Relaxed point defects in BaKSiTe3 (C2/m)

Each is one defect in a periodic cell, named by the atoms that it adds and removes. Nearby atoms may have rearranged, and its site needn't be the most stable one. Unless it was free, the lattice is the bulk crystal's, which may come from another functional.

One interstitial Si atom (Ba8K8Si9Te24, charge +3, atomic moments summing to 0.6 μB), relaxed in r2SCAN:
49
Lattice="-6.9147 -6.9295 8.7751 -6.9147 6.9295 8.7751 -9.6062 -6.9295 -8.7732" pbc="T T T"
Si -9.651 -6.933 -7.639
K -11.108 -4.448 -4.431
Te -10.015 -6.935 -2.005
Te -9.583 -2.094 -2.031
Te -13.647 -8.997 -1.936
Te -13.644 -4.854 -1.929
Si -12.414 -6.928 -1.324
Ba -4.039 -2.304 -0.053
Ba -8.142 -4.637 -0.004
Ba -12.422 -2.235 0.049
Si -12.36 -6.936 1.036
Si -8.143 -0.004 1.095
Te -6.927 -2.042 1.906
Te -15.333 -11.833 1.974
Te -15.334 -2.032 1.981
Te -10.514 0.007 1.979
Te -2.4 0.001 2.01
Te -11.194 -8.911 2.239
Te -11.194 -4.964 2.243
Te -14.528 -6.934 2.453
Si -12.265 -6.936 3.831
K -18.025 -2.486 4.34
K -5.465 -4.464 4.37
K -9.455 -2.378 4.423
K -9.453 2.379 4.424
K -13.991 -10.055 4.511
K -13.985 -3.812 4.51
Te -12.87 -6.93 6.479
Te -8.101 -4.879 6.703
Te -16.488 -4.835 6.745
Te -8.104 4.872 6.705
Te -21.017 -6.932 6.754
Te -12.201 -2.034 6.771
Te -8.609 -0.004 6.801
Te -12.194 2.039 6.773
Si -15.339 -6.932 7.485
Si -10.989 0 7.631
Ba -10.954 -4.622 8.72
Ba -19.338 -4.694 8.813
Ba -15.056 -2.299 8.783
Ba -6.961 -2.347 8.786
Ba -6.961 2.338 8.789
Si -11.009 0.001 9.989
Te -13.838 -4.899 10.687
Te -9.787 -2.058 10.785
Te -13.391 0 10.835
Te -9.789 2.062 10.784
K -12.378 -2.468 13.146
Si -13.809 -0.004 16.323

One interstitial Si atom (Ba8K8Si9Te24, charge -1, atomic moments summing to 0.5 μB), loosely relaxed in r2SCAN:
49
Lattice="-6.9147 -6.9295 8.7751 -6.9147 6.9295 8.7751 -9.6062 -6.9295 -8.7732" pbc="T T T"
K -10.974 -4.339 -4.364
Te -10.066 -6.878 -2.065
Te -13.635 -8.996 -2.046
Te -13.682 -4.848 -2.015
Te -9.518 -2.027 -2.018
Si -12.448 -6.913 -1.221
Ba -8.214 -4.608 -0.037
Ba -16.5 -9.255 0.052
Ba -16.528 -4.207 0.058
Ba -12.41 -2.322 0.055
Ba -3.946 -2.249 0.068
Si -12.403 -6.935 1.14
Si -8.245 -0.004 1.181
Si -15.22 -0.143 1.423
Te -11.215 -9.033 1.891
Te -14.783 -6.847 1.982
Te -11.069 -4.95 1.953
Te -7.016 -2.048 1.996
Te -10.638 -0.027 1.986
Te -2.619 0.227 2.149
Te -15.047 -11.631 2.315
Te -14.572 -2.169 2.767
K -17.833 -2.36 4.285
K -9.764 2.343 4.306
K -13.665 -9.315 4.433
K -5.543 -4.43 4.408
K -9.7 -2.386 4.374
K -13.543 -4.735 4.52
Te -8.319 -4.725 6.592
Te -21.451 -7.076 6.821
Te -16.381 -4.862 6.758
Te -12.288 -1.934 6.78
Te -8.605 0.086 6.847
Te -12.217 2.13 6.839
Te -12.779 -7.019 6.861
Si -7.48 -7.015 7.307
Si -15.193 -6.925 7.6
Si -11.001 0.066 7.639
Ba -19.396 -4.741 8.719
Ba -11.097 -4.559 8.744
Ba -15.211 -2.232 8.754
Si -7.716 6.054 9.504
Si -11 0.035 10.002
Te -13.996 -4.838 10.748
Te -9.81 -2.05 10.796
Te -13.388 0.024 10.826
Te -9.76 2.058 10.878
K -12.49 -2.584 13.085
Te -15.449 -2.034 14.865

One interstitial Si atom (Ba8K8Si9Te24, charge -3, atomic moments summing to 0.3 μB), loosely relaxed in r2SCAN:
49
Lattice="-6.9147 -6.9295 8.7751 -6.9147 6.9295 8.7751 -9.6062 -6.9295 -8.7732" pbc="T T T"
K -11.024 -4.331 -4.359
Te -10.078 -6.87 -2.059
Te -13.623 -9.027 -2.007
Te -13.702 -4.849 -1.99
Te -9.595 -2.027 -1.972
Si -12.465 -6.916 -1.206
Ba -16.522 -9.33 0.049
Ba -8.244 -4.576 -0.046
Ba -12.637 -2.208 0.111
Ba -3.809 -2.173 0.085
Ba -16.494 -4.19 0.156
Si -17.034 -0.926 0.749
Si -12.402 -6.943 1.154
Si -8.254 -0.014 1.204
Si -14.924 -0.2 1.412
Te -11.221 -9.053 1.896
Te -11.08 -4.93 1.928
Te -14.788 -6.886 1.976
Te -6.988 -2.046 1.999
Te -10.633 -0.05 2.033
Te -2.507 0.35 2.001
Te -15.161 -11.57 2.355
Te -14.712 -2.323 2.901
K -17.914 -2.241 4.218
K -9.76 2.375 4.309
K -13.72 -9.338 4.417
K -5.612 -4.365 4.36
K -9.699 -2.404 4.405
K -13.51 -4.816 4.525
Te -8.413 4.802 6.162
Te -21.292 -6.971 6.467
Te -8.32 -4.758 6.576
Te -16.416 -4.878 6.788
Te -12.348 -1.875 6.766
Te -12.81 -7.075 6.892
Te -8.622 0.091 6.865
Te -12.197 2.202 6.876
Si -15.237 -6.942 7.623
Si -11.02 0.096 7.638
Ba -11.081 -4.548 8.675
Ba -15.254 -2.246 8.738
Ba -19.549 -4.889 8.798
Si -11.041 0.064 9.999
Te -13.993 -4.836 10.726
Te -9.849 -2.031 10.758
Te -13.443 0.034 10.792
Te -9.8 2.082 10.89
K -12.482 -2.595 13.062
Si -14.147 -0.147 16.073

One interstitial Te atom (Ba8K8Si8Te25, charge +2), relaxed in r2SCAN:
49
Lattice="-6.9147 -6.9295 8.7751 -6.9147 6.9295 8.7751 -9.6062 -6.9295 -8.7732" pbc="T T T"
Si -9.697 -6.934 -7.688
K -10.98 -4.44 -4.396
Te -9.939 -6.938 -2.006
Te -9.549 -2.066 -1.952
Te -13.512 -8.982 -1.882
Te -13.507 -4.881 -1.874
Si -12.272 -6.934 -1.101
Ba -8.167 -4.638 -0.006
Ba -4.203 -2.299 -0.009
Ba -12.373 -2.248 0.062
Si -8.25 -0.003 1.197
Si -12.357 -6.937 1.282
Te -15.372 -11.817 1.866
Te -15.376 -2.058 1.859
Te -7.031 -2.054 2.032
Te -2.424 -0.003 1.988
Te -14.735 -6.941 2.063
Te -10.634 0.003 2.061
Te -10.991 -8.864 2.296
Te -10.995 -5.005 2.295
K -5.405 -4.384 4.309
Te -9.643 -6.932 4.379
K -17.896 -2.495 4.378
K -9.637 -2.321 4.375
K -9.632 2.315 4.383
K -13.88 -9.483 4.455
K -13.881 -4.387 4.453
Te -8.287 -5.004 6.459
Te -8.286 5 6.461
Te -21.068 -6.928 6.696
Te -12.879 -6.931 6.703
Te -12.253 -2.051 6.721
Te -8.645 -0.009 6.703
Te -12.249 2.045 6.723
Te -16.465 -4.869 6.821
Si -15.229 -6.932 7.611
Si -11.031 -0.005 7.562
Ba -6.905 -2.26 8.697
Ba -6.908 2.239 8.698
Ba -19.289 -4.678 8.836
Ba -11.117 -4.637 8.764
Ba -15.079 -2.303 8.772
Si -10.967 -0.004 9.923
Te -9.732 -2.068 10.711
Te -9.735 2.061 10.713
Te -13.939 -4.888 10.812
Te -13.319 -0.004 10.828
K -12.318 -2.552 13.085
Si -13.838 -0.001 16.253

One interstitial Te atom (Ba8K8Si8Te25, charge +4), relaxed in r2SCAN:
49
Lattice="-6.9147 -6.9295 8.7751 -6.9147 6.9295 8.7751 -9.6062 -6.9295 -8.7732" pbc="T T T"
Si -9.694 -7.064 -7.44
K -11.132 -4.361 -4.312
Te -13.626 -9.085 -1.96
Te -9.836 -7.161 -1.885
Te -13.589 -5.023 -1.928
Te -9.69 -1.838 -1.931
Si -12.348 -7.073 -1.204
Ba -12.51 -2.381 0.079
Ba -4.113 -2.285 0.092
Ba -16.589 -4.961 0.171
Ba -8.303 -4.522 0.152
Si -12.175 -7.005 1.139
Si -8.441 0.067 1.335
Te -10.743 -9.022 1.906
Te -14.506 -7.308 2.027
Te -11.145 -4.93 2.08
Te -15.351 -11.909 2.175
Te -15.388 -2.246 2.158
Te -6.994 -1.765 2.213
Te -2.409 -0.11 2.271
Te -10.807 -0.042 2.252
K -13.823 -4.802 4.398
K -18.118 -2.767 4.424
K -5.697 -4.575 4.518
K -9.629 -2.726 4.49
Ba -13.932 -0.171 4.531
K -9.611 2.491 4.628
K -13.883 -9.383 4.661
Te -8.868 -0.205 6.801
Te -12.383 1.952 6.828
Te -21.117 -6.955 6.884
Te -12.911 -6.944 6.947
Te -8.293 -5.102 6.914
Te -12.538 -2.24 6.977
Te -8.059 4.643 7.016
Te -16.321 -4.6 7.056
Si -11.208 -0.156 7.69
Si -15.277 -6.858 7.762
Ba -6.984 -2.467 8.776
Ba -19.351 -4.669 8.873
Te -15.285 -2.396 8.927
Ba -11.09 -4.763 9.004
Si -11.231 -0.167 10.038
Te -14.253 -4.574 10.709
Te -13.684 -0.295 10.763
Te -10.126 1.94 10.83
Te -9.868 -2.104 10.852
K -12.437 -2.508 13.324
Si -13.871 -0.139 16.514

One interstitial Te atom (Ba8K8Si8Te25, charge -2), loosely relaxed in r2SCAN:
49
Lattice="-6.9147 -6.9295 8.7751 -6.9147 6.9295 8.7751 -9.6062 -6.9295 -8.7732" pbc="T T T"
Si -9.568 -6.931 -7.584
K -10.834 -4.43 -4.384
Te -13.591 -9.02 -2.318
Te -13.618 -4.873 -2.211
Te -10.061 -6.952 -1.935
Te -9.315 -2.25 -1.807
Si -12.509 -6.961 -1.292
Ba -12.366 -2.299 -0.14
Ba -4.181 -2.381 0.241
Ba -8.291 -5.004 0.495
Si -12.69 -6.976 1.081
Si -8.25 -0.066 1.273
Te -11.727 -9.204 1.73
Te -15.194 -11.808 1.888
Te -11.577 -4.839 1.877
Te -15.193 -2.05 1.935
Te -15.018 -6.936 2.042
Te -10.663 0.026 2.003
Te -2.31 0 2.13
Te -7.099 -2.137 2.168
Te -8.901 -7.308 3.161
K -5.649 -4.645 4.311
K -9.767 2.896 4.278
K -9.802 -2.606 4.353
K -17.705 -2.512 4.379
K -13.823 -9.463 4.465
K -13.795 -4.501 4.484
Te -8.49 0.055 6.357
Te -21.207 -7.065 6.648
Te -12.713 -6.997 6.838
Te -8.222 -4.889 6.796
Te -16.289 -4.951 6.867
Te -12.174 -2.033 6.869
Te -12.182 2.032 6.906
Te -8.325 4.86 6.929
Si -10.751 0.009 7.508
Si -15.092 -7.032 7.686
Ba -19.35 -4.776 8.482
Ba -6.786 -2.287 8.556
Ba -6.861 2.299 8.654
Ba -11.015 -4.586 8.902
Ba -15.207 -2.23 9.126
Si -10.542 -0.043 9.861
Te -12.907 -0.156 10.723
Te -9.4 -2.127 10.764
Te -13.897 -4.987 10.88
Te -9.494 2.061 10.855
K -12.774 -2.495 13.145
Si -13.945 -0.029 16.381

One interstitial Te atom (Ba8K8Si8Te25, charge -4), relaxed in r2SCAN:
49
Lattice="-6.9147 -6.9295 8.7751 -6.9147 6.9295 8.7751 -9.6062 -6.9295 -8.7732" pbc="T T T"
Si -9.484 -6.808 -7.497
K -10.908 -4.415 -4.367
Te -13.626 -4.818 -2.246
Te -9.528 -2.098 -2.147
Te -13.692 -9.023 -1.978
Te -10.113 -7.168 -2.036
Te -5.637 -4.449 -1.735
Si -12.509 -6.898 -1.239
Ba -12.416 -2.296 -0.151
Ba -8.428 -4.881 -0.09
Ba -4.33 -2.017 0.14
Ba -16.473 -9.118 0.245
Si -12.577 -6.837 1.13
Si -8.039 -0.31 1.061
Te -10.495 -0.163 1.746
Te -6.335 1.295 1.83
Te -11.319 -4.749 1.921
Te -15.307 -2.079 1.894
Te -14.96 -6.593 1.996
Te -7.268 -2.501 2.021
Te -11.168 -8.728 2.119
Te -2.266 0.17 2.09
Te -15.057 -11.789 2.229
K -5.382 -4.415 4.328
K -17.954 -2.581 4.302
K -13.725 -9.369 4.401
K -13.867 -4.285 4.381
K -9.789 -2.483 4.499
K -10.565 1.527 4.584
Te -12.783 -6.884 6.476
Te -20.988 -6.763 6.847
Te -7.867 -4.578 6.803
Te -12.576 -2.25 6.84
Te -8.3 -0.249 6.752
Te -8.268 5.291 6.81
Te -16.368 -4.922 6.868
Si -11.101 0.009 7.2
Si -15.097 -7.042 7.473
Si -6.868 -6.72 7.703
Ba -7.072 2.415 8.338
Ba -10.876 -4.593 8.488
Ba -19.151 -4.461 8.914
Ba -15.04 -2.544 9.219
Si -11.03 0.069 9.646
Te -9.758 2.131 10.574
Te -9.918 -2.03 10.703
Te -13.318 0.134 10.76
Te -15.478 -3.227 12.362
K -12.434 -2.248 13.184

One interstitial Te atom (Ba8K8Si8Te25, charge +3, atomic moments summing to 0.6 μB), loosely relaxed in r2SCAN:
49
Lattice="-6.9147 -6.9295 8.7751 -6.9147 6.9295 8.7751 -9.6062 -6.9295 -8.7732" pbc="T T T"
Si -9.694 -7.04 -7.43
K -11.201 -4.314 -4.316
Te -10.028 -6.903 -2.226
Te -13.65 -9.059 -1.982
Te -13.754 -4.956 -1.945
Te -9.666 -1.823 -1.914
Si -12.402 -6.977 -1.32
Ba -8.386 -4.676 0.023
Ba -12.518 -2.355 0.043
Ba -16.594 -4.938 0.206
Ba -4.149 -2.313 0.168
Si -12.155 -6.984 1.032
Si -8.386 -0.07 1.446
Te -10.671 -8.974 1.823
Te -14.466 -7.321 1.984
Te -11.179 -4.903 2.027
Te -7.123 -2.121 2.144
Te -15.327 -11.893 2.166
Te -15.382 -2.224 2.162
Te -10.818 -0.071 2.258
Te -2.414 -0.087 2.265
K -13.81 -4.843 4.417
K -5.739 -4.538 4.507
K -18.081 -2.733 4.47
K -9.686 -2.743 4.505
Ba -13.981 -0.165 4.568
K -9.623 2.51 4.594
K -13.878 -9.374 4.661
Te -8.815 -0.177 6.791
Te -12.349 1.956 6.825
Te -21.143 -6.918 6.873
Te -8.325 -5.084 6.943
Te -12.891 -6.984 6.992
Te -12.474 -2.218 6.968
Te -8.095 4.662 7.043
Te -16.215 -4.579 7.148
Si -11.152 -0.141 7.687
Si -15.248 -6.876 7.861
Ba -6.972 -2.463 8.777
Ba -19.292 -4.632 8.854
Ba -11.153 -4.75 9.036
Te -15.148 -2.345 8.975
Si -11.19 -0.143 10.04
Te -13.631 -0.237 10.769
Te -9.861 -2.102 10.852
Te -10.064 1.932 10.886
Te -14.065 -4.96 11.031
K -12.5 -2.499 13.312
Si -13.891 -0.12 16.523

One interstitial Te atom (Ba8K8Si8Te25, charge +1, atomic moments summing to 0.6 μB), relaxed in r2SCAN:
49
Lattice="-6.9147 -6.9295 8.7751 -6.9147 6.9295 8.7751 -9.6062 -6.9295 -8.7732" pbc="T T T"
Si -9.626 -6.944 -7.618
K -10.988 -4.43 -4.393
Te -9.978 -6.926 -2.022
Te -13.591 -4.888 -1.973
Te -9.499 -2.075 -1.972
Te -13.534 -9.008 -1.949
Si -12.342 -6.923 -1.173
Ba -4.132 -2.296 -0.072
Ba -16.485 -4.734 0.035
Ba -12.402 -2.201 -0.049
Ba -8.235 -4.642 0.056
Si -12.409 -6.852 1.196
Si -8.248 0 1.21
Te -15.349 -11.789 1.937
Te -14.768 -7.055 2.031
Te -11.247 -4.771 2.019
Te -15.294 -2.051 1.96
Te -6.988 -2.038 2.018
Te -2.384 -0.01 2.003
Te -10.625 -0.006 2.084
Te -10.986 -8.733 2.233
K -5.463 -4.39 4.312
K -13.822 -9.48 4.44
Te -9.642 -6.93 4.379
K -13.881 -4.441 4.405
K -17.892 -2.504 4.378
K -9.653 -2.446 4.352
K -9.623 2.436 4.407
Te -8.294 -5.132 6.526
Te -12.87 -6.919 6.701
Te -21.032 -6.81 6.725
Te -12.248 -2.067 6.724
Te -8.654 -0.002 6.682
Te -12.294 2.029 6.739
Te -8.035 4.765 6.742
Te -16.472 -4.877 6.839
Si -11.033 -0.007 7.55
Si -15.215 -6.933 7.623
Ba -6.929 -2.344 8.622
Ba -11.109 -4.655 8.776
Ba -15.086 -2.283 8.756
Ba -19.266 -4.595 8.913
Si -10.982 -0.006 9.912
Te -9.724 -2.061 10.698
Te -9.783 2.065 10.731
Te -13.945 -4.869 10.808
Te -13.329 -0.021 10.831
K -12.316 -2.5 13.128
Si -13.783 -0.084 16.336

One interstitial Te atom (Ba8K8Si8Te25, charge -1, atomic moments summing to 0.5 μB), loosely relaxed in r2SCAN:
49
Lattice="-6.9147 -6.9295 8.7751 -6.9147 6.9295 8.7751 -9.6062 -6.9295 -8.7732" pbc="T T T"
Si -9.563 -6.927 -7.596
K -10.848 -4.435 -4.374
Te -13.598 -9.01 -2.204
Te -13.621 -4.862 -2.203
Te -10.057 -6.955 -1.945
Te -9.321 -2.262 -1.834
Si -12.492 -6.929 -1.28
Ba -12.368 -2.263 -0.158
Ba -4.161 -2.361 0.177
Ba -8.315 -4.963 0.395
Si -12.671 -6.893 1.085
Si -8.236 -0.083 1.253
Te -11.585 -9.066 1.828
Te -15.232 -11.784 1.915
Te -11.545 -4.79 1.902
Te -15.185 -2.031 1.945
Te -14.997 -6.949 2.029
Te -10.643 0.008 2.012
Te -7.093 -2.167 2.129
Te -2.306 -0.009 2.112
Te -9.029 -7.617 3.043
K -5.517 -4.526 4.326
K -9.709 2.711 4.317
K -17.734 -2.506 4.396
K -9.781 -2.544 4.37
K -13.82 -9.473 4.462
K -13.836 -4.509 4.465
Te -8.557 0.046 6.499
Te -21.166 -6.988 6.656
Te -8.213 -4.906 6.725
Te -12.733 -6.987 6.811
Te -16.349 -4.991 6.84
Te -12.186 -2.055 6.87
Te -12.242 2.021 6.912
Te -8.255 4.854 6.893
Si -10.851 0.006 7.569
Si -15.109 -7.043 7.665
Ba -19.331 -4.718 8.606
Ba -6.855 -2.311 8.585
Ba -6.837 2.317 8.672
Ba -10.995 -4.633 8.868
Ba -15.133 -2.311 8.974
Si -10.613 -0.015 9.927
Te -12.985 -0.105 10.735
Te -9.507 -2.111 10.801
Te -9.517 2.068 10.849
Te -13.874 -5.008 10.854
K -12.635 -2.519 13.117
Si -13.914 -0.015 16.363

One interstitial Te atom (Ba8K8Si8Te25, charge -3, atomic moments summing to 0.5 μB), relaxed in r2SCAN:
49
Lattice="-6.9147 -6.9295 8.7751 -6.9147 6.9295 8.7751 -9.6062 -6.9295 -8.7732" pbc="T T T"
Si -9.471 -6.789 -7.54
K -10.882 -4.446 -4.354
Te -13.652 -4.851 -2.286
Te -9.45 -2.109 -2.169
Te -10.098 -7.144 -2.012
Te -13.694 -9.01 -1.95
Si -12.501 -6.886 -1.238
Ba -12.429 -2.283 -0.246
Ba -8.427 -4.853 -0.045
Ba -4.24 -1.978 0.102
Ba -16.486 -9.123 0.251
Si -7.98 -0.293 1.018
Si -12.564 -6.817 1.121
Te -10.446 -0.244 1.649
Te -15.322 -2.078 1.833
Te -6.32 1.351 1.799
Te -11.347 -4.706 1.901
Te -14.959 -6.579 1.951
Te -7.143 -2.456 1.985
Te -2.257 0.24 2.024
Te -11.165 -8.704 2.128
Te -15.045 -11.777 2.199
K -17.95 -2.5 4.3
K -13.69 -9.358 4.374
K -13.881 -4.25 4.35
K -5.343 -4.343 4.364
K -9.731 -2.62 4.368
K -10.827 1.225 4.522
Te -12.732 -6.866 6.435
Te -20.977 -6.713 6.801
Te -7.87 -4.575 6.772
Te -12.555 -2.008 6.785
Te -8.592 -0.275 6.793
Te -8.236 5.298 6.758
Te -16.299 -4.893 6.867
Te -12.459 2.38 7.105
Si -15.044 -7.032 7.439
Si -11.133 0.064 7.518
Si -6.845 -6.708 7.665
Ba -7.082 2.41 8.303
Ba -10.892 -4.519 8.439
Ba -19.106 -4.478 8.917
Ba -15.034 -2.567 9.323
Si -11.045 0.069 9.898
Te -9.718 2.126 10.644
Te -9.931 -2.05 10.797
Te -13.358 0.141 10.896
Te -15.657 -3.471 12.413
K -12.559 -2.365 13.195

K in place of one Si atom (Ba8K9Si7Te24, charge +1), relaxed in r2SCAN:
48
Lattice="-6.9147 -6.9295 8.7751 -6.9147 6.9295 8.7751 -9.6062 -6.9295 -8.7732" pbc="T T T"
K -10.943 -4.207 -4.481
Te -13.611 -9.021 -2.245
Te -10.005 -6.911 -2.18
Te -13.663 -4.933 -2.097
Te -9.525 -2.086 -1.951
Si -12.411 -6.986 -1.367
Ba -12.593 -2.336 0.028
Ba -8.345 -4.649 0.065
Ba -4.158 -2.22 0.158
Si -12.26 -7.101 1.008
Si -8.379 0.021 1.278
Te -1.666 0.2 1.265
Te -14.713 -7.429 1.916
Te -11.265 -5.013 1.926
Te -10.987 -9.016 1.951
Te -15.059 -10.2 2.117
Te -7.15 -2.04 2.085
Te -10.814 0.02 2.052
Te -15.092 -2.726 2.206
K -17.846 -2.539 4.187
K -9.843 -2.508 4.244
K -13.96 -0.109 4.212
K -9.752 2.537 4.345
K -5.652 -4.605 4.378
K -13.742 -4.762 4.462
K -13.324 -9.175 4.765
Te -8.754 -5.078 6.312
Te -8.764 0.073 6.554
Te -16.534 -4.932 6.743
Te -12.274 -2.046 6.72
Te -8.361 4.712 6.711
Te -12.377 2.06 6.799
Te -12.893 -6.83 7.04
Te -21.688 -6.711 7.327
Si -11.068 0.024 7.552
Si -15.332 -6.932 7.691
Si -7.68 -6.915 7.675
Ba -7.183 -2.557 8.109
Ba -15.168 -2.355 8.648
Ba -19.367 -4.536 8.749
Ba -6.987 2.204 8.769
Ba -11.12 -4.576 8.923
Si -11.05 0.009 9.915
Te -9.673 -1.956 10.671
Te -13.427 -0.094 10.745
Te -9.883 2.055 10.797
Te -14.067 -4.851 10.861
K -12.438 -2.325 13.277

K in place of one Si atom (Ba8K9Si7Te24, charge -1), relaxed in r2SCAN:
48
Lattice="-6.9147 -6.9295 8.7751 -6.9147 6.9295 8.7751 -9.6062 -6.9295 -8.7732" pbc="T T T"
K -10.981 -4.449 -4.576
Te -13.602 -8.986 -2.098
Te -10.008 -6.929 -2.145
Te -13.598 -4.858 -2.097
Te -9.635 -2.036 -1.989
Si -12.399 -6.924 -1.271
Ba -8.319 -4.602 -0.05
Ba -16.516 -9.348 0.014
Ba -16.517 -4.504 0.012
Ba -4.191 -2.302 -0.045
Ba -12.563 -2.309 0.135
Si -12.347 -6.931 1.104
Si -8.302 0.001 1.209
Te -1.868 0.001 1.158
Te -14.74 -6.927 1.847
Te -11.096 -8.944 1.972
Te -11.096 -4.919 1.97
Te -7.062 -2.057 2.014
Te -10.688 0.006 2.077
Te -15.141 -11.433 2.214
Te -15.137 -2.433 2.218
K -17.892 -2.474 4.2
K -13.982 0 4.247
K -13.822 -9.204 4.338
K -13.817 -4.66 4.341
K -9.707 -2.502 4.337
K -9.701 2.5 4.336
K -5.528 -4.56 4.465
Te -8.391 -4.812 6.548
Te -8.396 4.819 6.537
Te -12.338 -2.047 6.704
Te -8.71 -0.002 6.731
Te -12.335 2.046 6.71
Te -12.927 -6.938 6.814
Te -16.547 -4.888 6.791
Te -21.59 -6.929 7.216
Si -11.082 -0.003 7.546
Si -15.326 -6.928 7.616
Si -7.583 -6.931 7.675
Ba -11.109 -4.632 8.721
Ba -15.231 -2.324 8.73
Ba -19.478 -4.616 8.903
Si -11.106 -0.001 9.914
Te -9.887 -2.053 10.736
Te -9.88 2.045 10.74
Te -13.969 -4.875 10.788
Te -13.476 0.004 10.77
K -12.446 -2.362 13.239

K in place of one Si atom (Ba8K9Si7Te24, charge -3), relaxed in r2SCAN:
48
Lattice="-6.9147 -6.9295 8.7751 -6.9147 6.9295 8.7751 -9.6062 -6.9295 -8.7732" pbc="T T T"
K -9.63 -6.936 -6.684
K -11.022 -4.31 -4.48
Te -9.985 -6.937 -2.226
Te -13.574 -9.002 -2.065
Te -13.569 -4.85 -2.061
Te -9.543 -2.034 -2.029
Si -12.348 -6.929 -1.303
Ba -8.246 -4.636 -0.146
Ba -12.521 -2.276 0.081
Ba -4.022 -2.215 0.104
Si -12.29 -6.928 1.066
Si -8.319 -0.004 1.211
Te -11.005 -8.941 1.898
Te -14.652 -6.931 1.868
Te -11.007 -4.914 1.901
Te -7.141 -2.113 1.949
Te -10.684 0.005 2.089
Te -15.018 -11.128 2.235
Te -15.011 -2.739 2.242
Te -3.237 -0.006 2.485
K -17.934 -2.636 4.298
K -13.603 -9.179 4.425
K -13.597 -4.697 4.424
K -5.543 -4.451 4.373
K -9.688 -2.542 4.355
K -9.683 2.55 4.36
Te -8.235 -4.824 6.564
Te -8.231 4.829 6.58
Te -21.066 -6.926 6.661
Te -16.455 -4.892 6.749
Te -8.669 0 6.661
Te -12.238 -2.081 6.756
Te -12.241 2.075 6.758
Te -12.842 -6.939 6.897
Si -11.029 -0.003 7.534
Si -15.265 -6.93 7.625
Ba -15.152 -2.299 8.634
Ba -6.878 -2.354 8.705
Ba -6.876 2.35 8.708
Ba -10.934 -4.729 8.873
Ba -19.435 -4.646 8.853
Si -11.019 -0.004 9.899
Te -14.053 -4.827 10.725
Te -13.409 0 10.718
Te -9.795 -2.034 10.752
Te -9.793 2.021 10.758
K -12.459 -2.475 13.154
Si -13.933 0.009 16.45

K in place of one Si atom (Ba8K9Si7Te24, charge -2, atomic moments summing to 0.5 μB), relaxed in r2SCAN:
48
Lattice="-6.9147 -6.9295 8.7751 -6.9147 6.9295 8.7751 -9.6062 -6.9295 -8.7732" pbc="T T T"
K -11.043 -4.57 -4.672
Te -13.608 -8.989 -2.104
Te -10.009 -6.93 -2.138
Te -13.603 -4.862 -2.102
Te -9.61 -2.045 -2.013
Si -12.409 -6.928 -1.281
Ba -8.324 -4.594 -0.056
Ba -16.519 -9.359 0.007
Ba -16.52 -4.497 0.007
Ba -4.174 -2.274 -0.038
Ba -12.556 -2.276 0.071
Si -12.346 -6.931 1.093
Si -8.314 -0.001 1.203
Te -2.176 0.007 1.425
Te -14.738 -6.929 1.842
Te -11.106 -8.955 1.951
Te -11.104 -4.912 1.959
Te -7.086 -2.063 2.01
Te -10.688 0.003 2.095
Te -15.136 -11.462 2.173
Te -15.133 -2.403 2.181
K -17.956 -2.357 4.103
K -13.973 0.001 4.231
K -13.833 -9.227 4.308
K -13.83 -4.638 4.312
K -9.68 -2.552 4.39
K -9.677 2.554 4.391
K -5.557 -4.589 4.487
Te -8.34 -4.837 6.654
Te -12.354 -2.044 6.699
Te -8.722 0 6.731
Te -12.35 2.05 6.701
Te -8.342 4.842 6.653
Te -12.923 -6.936 6.788
Te -16.519 -4.877 6.769
Te -21.326 -6.931 6.991
Si -11.095 0.001 7.54
Si -15.317 -6.929 7.603
Si -7.407 -6.928 7.942
Ba -11.093 -4.655 8.73
Ba -15.236 -2.331 8.724
Ba -19.469 -4.654 8.836
Si -11.106 0 9.91
Te -9.895 -2.05 10.733
Te -13.486 0.004 10.746
Te -9.894 2.048 10.736
Te -14.003 -4.868 10.785
K -12.473 -2.339 13.262

K in place of one Te atom (Ba8K9Si8Te23, charge +1), relaxed in r2SCAN:
48
Lattice="-6.9147 -6.9295 8.7751 -6.9147 6.9295 8.7751 -9.6062 -6.9295 -8.7732" pbc="T T T"
Si -9.469 -6.93 -7.614
K -10.954 -4.317 -4.437
Te -13.567 -8.991 -2.075
Te -9.967 -6.926 -2.117
Te -13.566 -4.865 -2.071
Te -9.413 -2.056 -2.12
Si -12.354 -6.929 -1.262
Ba -8.175 -4.602 -0.058
Ba -12.241 -2.308 -0.148
Ba -16.457 -9.218 -0.042
Ba -16.459 -4.642 -0.039
Ba -4.107 -2.243 0.043
Si -12.295 -6.926 1.109
Si -8.616 -0.002 1.218
Te -11.075 -8.984 1.93
Te -14.672 -6.931 1.95
Te -11.072 -4.869 1.929
Te -7.101 -2.022 1.916
Te -15.119 -11.795 1.969
Te -15.118 -2.065 1.966
Te -2.213 0.005 2.059
K -5.525 -4.404 4.276
K -17.87 -2.606 4.337
K -13.674 -9.26 4.358
K -13.675 -4.595 4.356
K -9.463 -2.632 4.37
K -9.464 2.636 4.369
K -14.021 -0.001 4.569
Te -8.579 0.001 6.631
Te -20.984 -6.929 6.67
Te -16.332 -4.87 6.654
Te -12.143 -2.081 6.677
Te -12.14 2.082 6.677
Te -12.75 -6.929 6.766
Te -8.082 -4.891 6.784
Te -8.081 4.893 6.786
Si -10.934 0 7.52
Si -15.149 -6.926 7.644
Ba -19.158 -4.617 8.628
Ba -15.09 -2.325 8.717
Ba -11.024 -4.686 8.817
Si -10.958 0.003 9.894
Te -14.016 -4.91 10.688
Te -9.747 -2.049 10.72
Te -13.332 0 10.719
Te -9.745 2.052 10.726
K -12.44 -2.53 13.051
Si -13.737 0.002 16.34
